Relaxed crystal structures

LiTi2N (P63/mmc), relaxed in r2SCAN:
{"group": "P6_3/mmc", "cell": {"a": 3.004, "c": 14.841}, "sites": [["Ti", "4f", "1/3", "2/3", 0.5758], ["Li", "2c", "1/3", "2/3", 0.25], ["N", "2a", 0, 0, 0]]}
